Relaxed structures: amorphous Pb46W40Te14 oxide

A learned potential made each cell by melting and quenching, and DFT then relaxed it at 0 K.

A cell of the glass, with its volume free (O68Pb16Te5W14), relaxed in r2SCAN+rVV10:
103
Lattice="11.8066 0 0 0 11.8066 0 0 0 11.8066" pbc="T T T"
Te 6.107 11.346 0.096
W 0.431 2.142 0.346
O 10.532 3.159 0.255
O 11.324 0.612 0.443
O 4.726 0.752 0.52
O 2.058 1.212 0.486
O 9.531 7.928 0.474
O 8.689 1.108 0.768
Pb 10.937 6.007 0.838
O 0.657 7.924 0.773
O 2.475 5.158 1.126
O 5.641 5.363 1.108
O 2.067 10.151 1.131
W 8.924 2.832 1.231
O 8.743 4.925 1.295
Pb 9.736 10.938 1.383
O 7.082 3.116 1.468
O 0.864 3.052 1.863
O 4.984 10.133 1.929
Pb 4.399 7.356 2.047
W 7.064 5.132 2.148
W 1.204 8.982 2.158
Pb 3.164 0.364 2.289
O 3.539 2.788 2.611
W 2.63 4.304 2.704
O 7.273 6.827 2.735
O 11.297 9.38 2.769
O 9.517 2.709 2.857
O 2.307 7.876 3.011
O 7.545 10.598 3.012
O 10.597 0.024 3.41
O 10.592 6.636 3.481
W 5.856 10.308 3.501
O 3.813 5.372 3.551
Pb 8.912 8.426 3.659
O 6.701 4.419 3.759
O 1.517 10.425 3.753
O 1.308 4.467 3.961
O 5.555 8.724 4.241
O 5.113 11.767 4.233
Pb 11.63 2.62 4.316
W 11.652 10.788 4.436
Pb 5.46 2.384 4.802
O 2.294 2.147 5.149
O 10.264 4.465 5.142
W 10.612 6.188 5.229
Pb 5.837 6.277 5.295
O 10.744 9.564 5.392
O 0.205 0.148 5.742
O 0.51 6.626 5.671
O 9.128 7.186 5.676
O 7.702 9.4 5.782
O 7.11 1.141 5.975
Pb 2.259 5.351 6.056
O 3.709 7.382 6.279
Te 2.578 0.986 6.538
Te 8.903 1.409 6.493
O 4.417 10.297 6.582
O 5.71 4.25 6.72
O 4.368 1.54 6.818
O 11.48 2.806 6.764
O 1.692 9.547 6.803
W 3.33 8.974 7.076
O 7.036 6.826 7.244
W 7.841 8.455 7.263
O 10.573 5.987 7.473
O 9.044 11.621 7.488
Pb 11.104 10.231 7.73
Pb 5.975 11.752 7.755
O 2.025 2.126 8.018
O 8.545 2.402 8.032
O 1.152 4.663 8.176
O 9.405 8.675 8.185
Te 4.76 3.966 8.307
O 6.65 9.315 8.29
W 0.182 2.781 8.443
O 0.829 7.446 8.634
Pb 8.442 5.022 8.849
O 3.563 8.826 8.845
O 11.355 1.159 8.873
W 11.711 5.948 8.856
O 5.584 2.325 9.035
O 3.585 5.926 9.238
O 10.839 3.966 9.254
O 6.044 4.677 9.575
Pb 9.158 0.959 9.88
O 8.037 7.255 9.934
Pb 5.517 8.109 10.026
O 10.53 6.454 10.208
O 10.98 9.23 10.203
Pb 3.196 1.439 10.417
O 0.983 2.692 10.495
Pb 1.419 8.856 10.543
O 6.723 0.882 10.61
O 1.187 5.665 10.624
W 9.326 8.414 10.563
O 8.117 3.204 10.716
O 5.166 10.348 10.662
O 3.578 3.779 10.828
O 8.371 9.906 10.76
Te 6.266 2.899 10.858
W 2.958 5.514 10.858
O 3.587 7.08 11.612

A cell of the glass, with its volume free (O68Pb16Te5W14), relaxed in r2SCAN+rVV10:
103
Lattice="12.1679 0 0 0 12.1679 0 0 0 12.1679" pbc="T T T"
Pb 5.1 4.737 0.263
Pb 10.537 7.524 0.296
Pb 1.81 10.631 0.646
Pb 8.609 3.998 0.842
W 4.447 1.262 0.876
O 5.991 0.4 0.968
O 4.914 9.739 0.955
O 0.358 5.938 1.096
O 4.124 6.704 1.213
Pb 7.537 10.789 1.293
O 11.884 9.255 1.425
O 3.036 0.428 1.636
O 8.932 0.484 1.809
O 8.897 6.175 1.895
O 6.502 7.89 1.901
O 4.752 2.692 1.972
W 4.324 8.309 1.971
O 2.613 8.863 2.028
O 6.582 4.528 2.097
O 11.043 3.954 2.225
O 0.739 11.309 2.648
W 12.088 5.305 2.729
Te 11.231 10.422 2.704
W 7.975 7.425 2.787
O 9.034 8.851 2.785
Pb 1.056 1.417 2.998
O 8.197 2.777 3.028
O 11.43 6.968 3.333
W 9.204 1.24 3.399
O 1.447 4.681 3.367
O 10.974 0.866 3.528
W 5.933 3.51 3.532
O 4.608 8.364 3.733
O 4.639 4.532 4.078
O 5.717 1.841 4.217
O 11.737 9.535 4.381
O 8.296 0.229 4.515
O 7.675 6.936 4.474
Te 9.049 4.469 4.563
Pb 2.65 9.883 4.637
O 2.394 0.27 4.73
O 11.261 4.826 4.736
O 9.825 2.762 4.971
O 7.105 4.061 4.965
Te 11.509 7.777 5.184
O 0.562 2.113 5.261
Pb 2.685 5.378 5.395
O 1.14 7.507 5.353
O 3.015 3.048 5.642
Te 6.442 9.873 5.66
W 11.732 3.406 5.932
O 4.615 10.097 5.967
W 2.736 1.38 6.132
Pb 6.676 1.338 6.275
O 9.104 5.086 6.348
O 0.758 4.447 6.709
Pb 6.965 6.009 6.726
O 4.32 0.878 6.794
O 6.992 11.256 6.808
O 6.594 8.502 6.944
O 2.112 9.93 6.982
O 11.577 8.856 7.163
O 10.903 2.735 7.384
O 4.06 5.946 7.49
O 1.682 1.185 7.587
Pb 4.363 8.684 8.084
W 0.875 9.33 8.109
Pb 11.761 1.055 8.849
O 3.358 3.376 8.776
Pb 10.269 4.73 8.773
O 8.238 6.142 8.802
O 5.917 1.845 8.903
W 4.174 4.94 8.978
O 1.645 7.96 8.953
O 8.591 3.146 9.182
Pb 7.783 10.524 9.219
O 0.583 10.681 9.22
Pb 3.75 1.114 9.348
O 5.897 4.671 9.261
O 5.127 10.622 9.293
O 10.128 11.071 9.444
O 6.032 7.758 9.736
W 7.333 2.157 9.969
O 11.589 2.968 10.082
O 7.99 0.522 10.209
W 7.461 6.849 10.262
O 0.751 5.375 10.357
O 3.588 5.837 10.416
O 8.651 8.022 10.827
O 11.657 8.847 10.818
O 3.729 8.927 10.863
W 10.939 10.515 10.945
W 4.907 10.248 11.077
Pb 1.877 7.202 11.216
O 10.415 5.035 11.407
O 6.735 10.203 11.351
O 4.047 2.186 11.548
Te 12.091 4.147 11.472
O 4.035 11.759 11.52
O 6.893 2.821 11.56
O 7.17 5.718 11.638
O 12.013 11.783 11.61
O 9.619 10.33 12.124

A cell of the glass, with its volume free (O68Pb16Te5W14), relaxed in r2SCAN+rVV10:
103
Lattice="12.4484 0 0 0 12.4484 0 0 0 12.4484" pbc="T T T"
O 4.846 2.535 0.044
W 10.752 0.878 0.069
O 11.419 2.549 0.105
O 2.511 1.29 0.272
O 8.29 9.837 0.34
Te 1.029 3.319 0.463
W 4.913 8.17 0.771
O 5.636 9.875 0.918
O 9.252 1.275 1.02
O 2.794 4.141 1.136
O 8.895 7.229 1.084
O 0.243 4.851 1.18
W 8.282 5.529 1.241
O 11.638 12.316 1.234
O 9.673 4.5 1.462
Pb 5.256 12.09 1.558
Te 4.465 3.395 1.763
O 4.396 6.72 1.795
O 6.843 2.657 1.877
O 3.309 9.112 1.89
W 7.609 9.537 2.028
O 0.801 2.448 2.112
Pb 1.87 6.358 2.131
Pb 1.116 0.31 2.6
O 6.494 8.213 2.588
O 7.156 11.154 2.612
O 3.96 1.896 2.692
O 7.217 5.296 2.665
Pb 11.241 8.536 2.781
O 9.083 9.357 3.021
Pb 11.326 3.737 3.061
O 11.77 6.062 3.487
O 4.219 11.171 3.453
W 7.325 2.827 3.648
W 3.224 9.674 3.604
O 1.46 8.662 3.771
Pb 5.47 6.451 3.937
Pb 9.058 11.976 3.934
O 2.892 5.406 3.979
O 11.833 10.495 4.012
O 8.92 3.423 4.052
O 7.306 1.14 4.217
O 12.2 1.11 4.371
O 5.976 3.591 4.559
O 4.204 8.561 4.565
O 2.063 10.831 4.659
O 0.515 4.434 5.039
O 11.47 8.073 5.066
Pb 4.481 1.184 5.156
O 2.929 2.963 5.24
W 12.055 6.303 5.32
Te 0.557 9.72 5.254
O 7.73 10.681 5.268
W 2.306 4.571 5.512
W 11.731 0.574 6.019
O 9.987 0.196 6.058
O 1.253 6.623 6.073
O 2.656 0.398 6.391
O 10.837 5.677 6.361
O 0.15 11.531 6.53
O 3.649 5.366 6.6
O 6.093 6.853 6.653
Pb 3.527 7.785 6.991
O 6.42 12.401 7.05
Te 7.571 10.881 7.088
Pb 5.935 4.391 7.218
O 12.009 1.786 7.263
O 4.863 2.072 7.459
O 1.644 4.093 7.485
O 6.222 9.625 7.478
O 2.54 10.119 7.646
W 2.612 11.882 7.877
Te 6.873 7.55 8.196
W 5.995 1.194 8.536
O 7.319 2.32 8.464
O 4.217 12.133 8.663
W 2.607 4.961 8.782
O 2.486 6.734 8.806
O 1.259 12.395 8.941
O 4.345 4.458 9.034
O 7.011 5.798 9.057
O 5.255 7.723 9.174
Pb 10.761 11.762 9.435
Pb 0.54 2.114 9.49
O 7.248 12.177 9.514
Pb 4.444 9.808 10.026
O 2.795 1.837 10.072
O 5.431 1.555 10.255
O 1.79 4.498 10.258
O 9.274 10.229 10.376
O 6.672 9.858 10.71
Pb 5.517 5.654 10.766
O 11.84 0.515 10.937
W 7.8 11.276 10.973
O 9.403 0.159 11.188
Pb 8.429 8.08 11.304
W 3.755 1.25 11.433
O 4.095 11.954 11.489
O 3.825 8.205 11.833
Pb 7.564 2.176 12.104
O 7.516 4.942 12.177
O 7.038 12.276 12.287
O 6.352 7.453 12.352

A cell of the glass, with its volume free (O66Pb16Te4W14), relaxed in r2SCAN+rVV10:
100
Lattice="11.9243 0 0 0 11.9243 0 0 0 11.9243" pbc="T T T"
O 10.832 1.467 0.242
Pb 5.282 6.163 0.429
O 2.952 5.435 0.541
O 7.411 7.945 0.501
W 1.182 5.197 0.562
O 6.119 0.034 0.808
O 9.693 6.871 0.819
Te 6.862 9.883 0.841
O 3.529 11.514 1.06
O 1.37 3.406 1.15
O 6.875 4.523 1.312
O 1.698 9.594 1.273
O 8.457 2.378 1.363
O 4.274 2.106 1.516
O 10.845 11.03 1.457
Pb 11.544 8.152 1.676
O 4.244 8.817 1.898
W 5.121 0.669 2.149
O 0.474 5.778 2.13
W 2.838 10.362 2.354
W 7.158 3.363 2.628
O 9.275 8.981 2.678
Pb 11.707 1.271 2.795
O 4.508 6.256 2.784
Pb 8.372 6.882 2.786
O 11.096 3.543 2.872
Pb 3.191 3.726 2.947
O 6.589 1.484 2.992
O 4.652 11.117 3.163
O 1.856 11.558 3.274
W 4.365 7.871 3.474
O 5.692 3.775 3.601
O 8.384 4.031 3.697
O 10.469 6.401 3.75
O 2.762 8.999 3.836
W 11.497 4.923 3.904
O 5.987 8.353 4.048
O 4.029 1.526 4.07
Te 9.689 9.79 4.33
O 11.499 9.389 4.429
O 1.415 2.09 4.549
O 1.276 5.091 4.476
O 10.266 0.947 4.622
Te 2.618 0.772 5.12
O 3.644 7.109 5.116
O 8.916 8.353 5.296
Pb 1.214 8.015 5.412
O 10.885 4.331 5.549
Pb 5.499 2.539 5.676
O 4.243 4.522 5.782
O 4.663 10.629 5.984
Pb 8.765 4.828 6.173
Pb 6.839 8.751 6.161
W 9.955 1.345 6.342
O 6.18 6.518 6.304
O 3.342 1.932 6.529
O 8.619 2.582 6.453
W 4.39 6.119 6.549
Pb 1.155 3.68 6.7
O 2.062 9.433 6.953
O 11.483 1.885 7.082
O 9.37 11.797 7.11
O 4.493 8.218 7.311
W 3.765 9.943 7.33
O 2.836 6.164 7.583
O 2.951 11.719 7.884
O 5.055 5.35 8.333
O 5.212 2.057 8.413
O 11.823 4.925 8.424
O 9.114 4.55 8.538
W 3.543 1.424 8.59
O 2.341 2.741 8.84
O 4.676 10.182 8.933
Pb 5.879 8.271 9.46
Pb 6.669 3.816 9.555
W 10.571 4.486 9.595
Te 3.565 5.418 9.59
Pb 8.069 11.346 9.693
Pb 0.184 7.695 9.806
O 10.633 2.679 9.886
O 8.716 8.533 10.114
O 10.247 6.351 10.204
O 4.016 7.139 10.218
O 10.171 11.583 10.229
O 3.553 0.793 10.275
O 8.126 1.649 10.61
O 7.405 6.05 10.58
O 4.827 4.476 10.735
Pb 3.259 10.512 10.92
Pb 1.068 2.142 11.043
O 0.248 4.494 11.009
W 8.705 7.131 11.175
O 11.274 9.214 11.324
O 5.636 9.674 11.341
O 0.887 11.588 11.308
O 9.365 4.174 11.408
W 11.159 11.003 11.631
W 9.334 2.39 11.696
O 0.831 6.914 11.717
O 8.291 10.604 11.84

A cell of the glass, with its volume free (O64Pb15Te5W13), relaxed in r2SCAN+rVV10:
97
Lattice="11.8648 0 0 0 11.8648 0 0 0 11.8648" pbc="T T T"
O 2.132 2.099 0.135
O 4.751 5.742 0.529
Te 10.77 11.121 0.751
W 6.462 5.735 0.945
O 7.124 7.411 0.935
O 0.637 0.114 1.014
O 3.954 8.514 0.959
O 8.549 9.761 1.036
O 0.47 7.022 1.295
O 3.045 11.207 1.312
W 2.383 7.796 1.533
Pb 5.311 10.354 1.494
O 5.032 1.544 1.64
Pb 2.913 3.932 1.75
O 6.948 4.036 1.793
Pb 10.323 8.041 2.281
O 2.84 6.403 2.506
O 11.035 10.326 2.46
O 1.746 8.987 2.67
O 0.959 3.875 2.949
O 6.199 6.091 3.014
Pb 1.293 11.278 3.176
O 5.763 8.845 3.275
O 3.027 1.759 3.38
W 4.78 1.425 3.6
O 4.9 11.501 3.575
O 6.692 1.997 3.655
O 4.84 3.717 3.719
Te 6.749 3.908 3.727
O 8.334 7.67 3.875
W 6.598 7.57 4.15
O 0.273 1.494 4.322
O 11.314 7.342 4.272
W 0.691 3.181 4.587
Te 1.137 7.315 5.113
O 1.474 5.483 5.19
O 11.116 3.809 5.428
O 4.755 1.489 5.459
O 5.959 6.229 5.503
O 8.518 3.401 5.555
Pb 3.896 4.814 5.723
Pb 6.648 10.998 5.68
O 2.069 3.003 5.802
O 6.574 8.494 5.833
Pb 2.719 0.77 6.187
Pb 9.819 7.131 6.225
O 9.922 9.7 6.21
O 3.791 7.832 6.332
O 1.938 9.893 6.692
O 5.702 3.659 6.788
O 0.306 7.284 6.828
W 9.587 3.414 6.935
O 4.571 10.736 6.865
O 6.641 0.88 7.338
O 10.393 1.841 7.274
W 5.958 7.098 7.276
W 3.489 9.316 7.289
O 10.365 5.038 7.516
O 7.76 10.395 7.678
W 5.496 2.192 7.757
Pb 0.745 5.193 7.942
W 9.521 9.911 7.913
O 3.77 1.709 7.972
O 4.785 5.997 8.023
O 7.502 6.628 7.955
O 5.497 8.619 8.247
O 8.403 3.384 8.298
O 9.88 8.268 8.484
O 10.77 11.03 8.591
Pb 0.266 1.125 8.663
O 3.08 9.069 9.054
Pb 6.121 10.685 9.286
O 5.988 2.505 9.461
O 11.759 3.414 9.647
Pb 0.604 9.208 9.635
Pb 8.485 1.434 9.714
O 0.299 6.637 9.759
Pb 9.021 5.412 9.854
O 8.497 10.067 10.122
O 1.711 11.442 10.381
Pb 4.298 7.486 10.477
O 10.961 1.092 10.611
O 9.275 3.133 11.029
O 6.199 9.018 11.015
O 4.213 0.628 11.087
O 9.091 7.531 11.098
Te 11.116 2.894 11.34
O 7.154 5.188 11.273
W 8.025 8.894 11.434
O 6.925 0.886 11.528
W 0.548 6.12 11.495
O 2.014 7.632 11.46
O 1.738 4.842 11.594
Te 5.474 2 11.686
O 10.858 5.238 11.742
O 11.357 9.649 11.662
W 2.423 0.364 11.812

A cell of the glass, with its volume free (O68Pb16Te5W14), relaxed in r2SCAN+rVV10:
103
Lattice="12.0609 0 0 0 12.0609 0 0 0 12.0609" pbc="T T T"
Pb 2.457 2.935 0.016
O 7.317 10.694 0.005
O 5.03 6.192 0.133
Te 11.088 9.856 0.462
O 11.106 5.737 1.043
O 3.72 0.938 1.235
O 9.715 10.836 1.301
Te 9.753 6.904 1.433
O 2.274 7.344 1.351
O 2.523 10.379 1.548
Pb 10.61 1.056 1.736
Pb 6.558 4.987 1.653
O 0.961 0.856 1.833
O 10.954 8.384 1.804
W 7.542 10.921 1.778
Pb 4.089 8.67 1.855
W 2.491 0.016 2.141
O 4.384 4.202 2.073
O 5.776 10.904 2.139
O 9.332 3.182 2.172
Pb 1.013 5.458 2.203
O 7.954 0.507 2.392
O 7.959 9.445 2.791
O 6.817 2.97 2.954
O 9.513 6.589 3.264
W 8.52 2.616 3.641
O 2.389 3.037 3.561
Pb 5.564 1.041 3.712
O 11.495 11.267 3.742
W 4.197 4.506 3.846
O 2.968 0.04 3.86
O 9.9 1.366 4.038
O 11.858 4.051 4.089
O 3.104 8.324 4.136
O 5.543 5.597 4.151
O 0.483 6.803 4.156
Pb 9.953 9.055 4.24
O 2.772 5.585 4.284
Te 6.278 9.235 4.583
W 1.103 3.045 4.798
O 8.764 3.996 4.762
O 4.656 3.12 4.888
O 6.733 11.01 4.869
O 0.41 1.419 5.055
Pb 10.427 5.667 5.142
W 1.953 7.377 5.097
O 7.344 1.689 5.162
O 7.747 8.305 5.286
W 10.944 12.043 5.264
O 9.477 10.979 5.523
O 1.103 8.719 5.963
Pb 2.215 10.964 5.969
O 5.138 9.177 6.149
Pb 6.693 3.643 6.328
O 1.616 3.723 6.343
O 9.98 7.933 6.486
O 12.055 11.307 6.451
O 10.076 1.202 6.59
Pb 7.782 0.038 6.696
O 2.566 6.688 6.709
O 7.785 6.078 7.053
O 5.109 11.824 7.119
W 8.368 7.764 7.275
O 2.421 0.732 7.543
O 4.567 2.623 7.471
Te 10.587 2.836 7.468
O 8.769 3.188 7.683
O 7.271 9.233 7.667
W 4.117 1.005 7.991
W 5.13 9.617 8.019
O 3.359 9.962 8.097
Pb 2.901 4.753 8.203
Pb 1.541 8.121 8.35
O 0.836 5.845 8.745
O 5.055 8.019 8.764
O 11.159 1.628 8.875
O 10.624 4.274 9.011
O 8.914 7.546 8.972
O 6.697 2.77 9.223
Pb 8.217 4.918 9.3
O 5.826 10.568 9.388
O 5.858 5.614 9.601
O 4.393 0.937 9.759
O 1.066 3.399 9.9
O 3.3 6.618 9.945
Pb 8.186 9.633 10.116
Te 12.039 4.924 10.15
W 11.974 1.325 10.537
W 5.242 6.956 10.58
O 1.633 0.982 10.805
W 5.952 2.74 10.829
O 4.274 3.409 10.865
O 6.675 8.003 10.883
O 0.948 8.075 10.952
O 11.16 11.891 11.075
O 10.053 8.846 11.392
Pb 4.919 11.38 11.447
O 3.83 8.407 11.492
W 2.336 7.195 11.562
O 6.191 1.205 11.707
O 6.991 3.891 11.738
O 1.747 5.439 11.651
O 11.451 2.486 11.761
